Relaxed surfaces of Sr5CaO6 (C2/m)

Miller indices refer to the conventional cell with roughly a = 6.3 Å, b = 10.9 Å, c = 6.3 Å, beta = 109.5°. A slab's termination, or an adsorbate's site, needn't be the most stable one. Unless it was free, the lattice is the bulk crystal's, which may come from another functional.

A (131) slab (7 Ca, 42 O and 35 Sr atoms), relaxed in r2SCAN with the first 36 atoms held:
84
Lattice="8.0673 0 0 -3.2221 9.6827 0 0 0 30.8395" pbc="T T F"
O 4.838 1.616 12.803
Sr 2.43 0.803 12.868
Sr -0.797 2.416 12.867
O 1.607 3.294 12.863
Sr 4.034 4.027 12.857
O -1.543 4.868 12.878
Ca 0.819 5.644 12.868
O 3.181 6.421 12.858
Sr -2.396 7.262 12.88
O 0.032 7.995 12.873
Sr 2.436 8.873 12.87
O -3.199 9.673 12.933
O 2.374 0.772 15.41
Sr 4.864 1.613 15.431
O -0.776 2.346 15.425
Sr 1.628 3.224 15.421
Sr -1.599 4.837 15.42
O 0.808 5.65 15.355
Sr 3.24 6.45 15.418
O -2.423 7.327 15.414
Sr 0.005 8.061 15.408
O 2.495 8.902 15.43
Ca -3.21 9.678 15.42
O 4.06 4.024 15.485
O 0.001 0.001 17.906
Sr 2.433 0.801 17.97
O 4.837 1.678 17.966
Sr -0.803 2.412 17.96
O 1.687 3.253 17.981
Ca 4.049 4.029 17.971
O 6.411 4.806 17.961
Sr 0.834 5.647 17.983
O 3.262 6.38 17.977
Sr -2.401 7.257 17.973
O 0.031 8.057 18.036
Sr 2.438 8.871 17.971
Sr 0.78 5.663 7.748
Sr 2.434 0.777 7.771
Sr 7.255 2.412 7.782
O 1.598 3.234 7.816
Sr 4.056 4.051 7.77
O -1.621 4.915 7.838
O -0.066 8.028 7.838
Sr 2.461 8.868 7.774
O -3.192 9.608 7.848
O 4.859 1.607 7.915
O 3.305 6.483 7.851
Ca -2.412 7.26 7.921
Sr 8.063 0.004 10.315
O 2.486 0.827 10.293
Ca 4.843 1.61 10.287
O 7.208 2.387 10.271
Sr 1.637 3.228 10.308
O 4.065 3.969 10.288
Sr -1.595 4.829 10.325
O 0.825 5.644 10.343
Sr 3.225 6.446 10.32
O 5.645 7.265 10.266
Sr 0.024 8.07 10.321
O 2.42 8.937 10.28
Sr 4.845 1.604 20.519
Sr 1.644 3.228 20.52
O 4.044 4.03 20.496
Sr -1.603 4.845 20.514
Sr 3.232 6.445 20.532
O 2.383 8.847 20.546
Sr -3.195 9.669 20.524
O 2.449 0.736 20.559
O -0.777 2.408 20.574
O 0.803 5.705 20.552
O -2.339 7.287 20.569
Ca 0.025 8.064 20.553
Ca -0.787 2.414 22.918
O 0.01 8.067 22.924
O -0.007 0.066 22.991
O 4.934 1.645 23.002
O 1.564 3.191 22.988
O -1.578 4.759 23.001
O 3.271 6.44 23.023
Sr 2.407 0.806 23.066
Sr 4.088 4.01 23.091
Sr 0.813 5.622 23.069
Sr -2.386 7.261 23.057
Sr 2.435 8.897 23.069

A (10-1) slab (7 Ca, 42 O and 35 Sr atoms), relaxed in r2SCAN with the first 36 atoms held:
84
Lattice="7.2146 0 0 0 10.8287 0 0 0 30.8509" pbc="T T F"
O 0.002 0 12.802
O 3.594 0 12.946
Sr 1.798 1.788 12.874
Sr 5.405 1.807 12.874
O 3.64 3.663 12.864
O 7.17 3.663 12.884
Sr 1.798 5.414 12.874
Ca 5.405 5.414 12.874
O 3.64 7.166 12.864
O 7.17 7.166 12.884
Sr 1.798 9.04 12.874
Sr 5.405 9.022 12.874
Ca 3.6 0 15.425
Sr 7.207 0 15.425
O 1.835 1.751 15.415
O 5.365 1.751 15.436
Sr 3.6 3.607 15.425
Sr 7.207 3.626 15.425
O 5.411 5.414 15.354
Sr 3.6 7.221 15.425
Sr 7.207 7.203 15.425
O 1.835 9.077 15.415
O 5.365 9.077 15.436
O 1.789 5.414 15.497
O 3.605 0 17.905
O 7.198 0 18.049
Sr 1.794 1.807 17.977
Sr 5.402 1.788 17.977
O 0.029 3.663 17.966
O 3.559 3.663 17.987
Ca 1.794 5.414 17.977
Sr 5.402 5.414 17.977
O 0.029 7.166 17.966
O 3.559 7.166 17.987
Sr 1.794 9.022 17.977
Sr 5.402 9.04 17.977
Sr 5.408 5.414 7.743
O 3.623 0 7.815
Sr 1.793 1.83 7.777
Sr 5.42 1.8 7.786
O 0.044 3.669 7.841
O 0.044 7.16 7.841
Sr 1.793 8.999 7.777
Sr 5.42 9.029 7.786
O 7.199 0 7.922
O 3.559 3.661 7.855
Ca 1.797 5.414 7.919
O 3.559 7.168 7.855
Ca 0 0 10.294
Sr 3.6 0 10.308
O 1.758 1.758 10.298
O 5.447 1.758 10.275
Sr 3.613 3.62 10.323
Sr 7.202 3.607 10.327
O 1.808 5.414 10.262
Sr 3.613 7.209 10.323
Sr 7.202 7.222 10.327
O 1.758 9.071 10.298
O 5.447 9.071 10.275
O 5.399 5.414 10.365
Sr 3.6 0 20.543
Sr 3.586 3.62 20.528
Sr 7.212 3.607 20.524
O 1.8 5.414 20.486
Sr 3.586 7.209 20.528
Sr 7.212 7.222 20.524
Ca 7.199 0 20.557
O 1.752 1.758 20.575
O 5.441 1.758 20.553
O 5.391 5.414 20.589
O 1.752 9.071 20.575
O 5.441 9.071 20.553
O 0.001 0 22.929
Ca 5.402 5.414 22.932
O 3.577 0 23.035
O 3.64 3.661 22.996
O 7.155 3.669 23.01
O 3.64 7.168 22.996
O 7.155 7.16 23.01
Sr 1.78 1.8 23.065
Sr 5.406 1.83 23.074
Sr 1.791 5.414 23.108
Sr 1.78 9.029 23.065
Sr 5.406 8.999 23.074
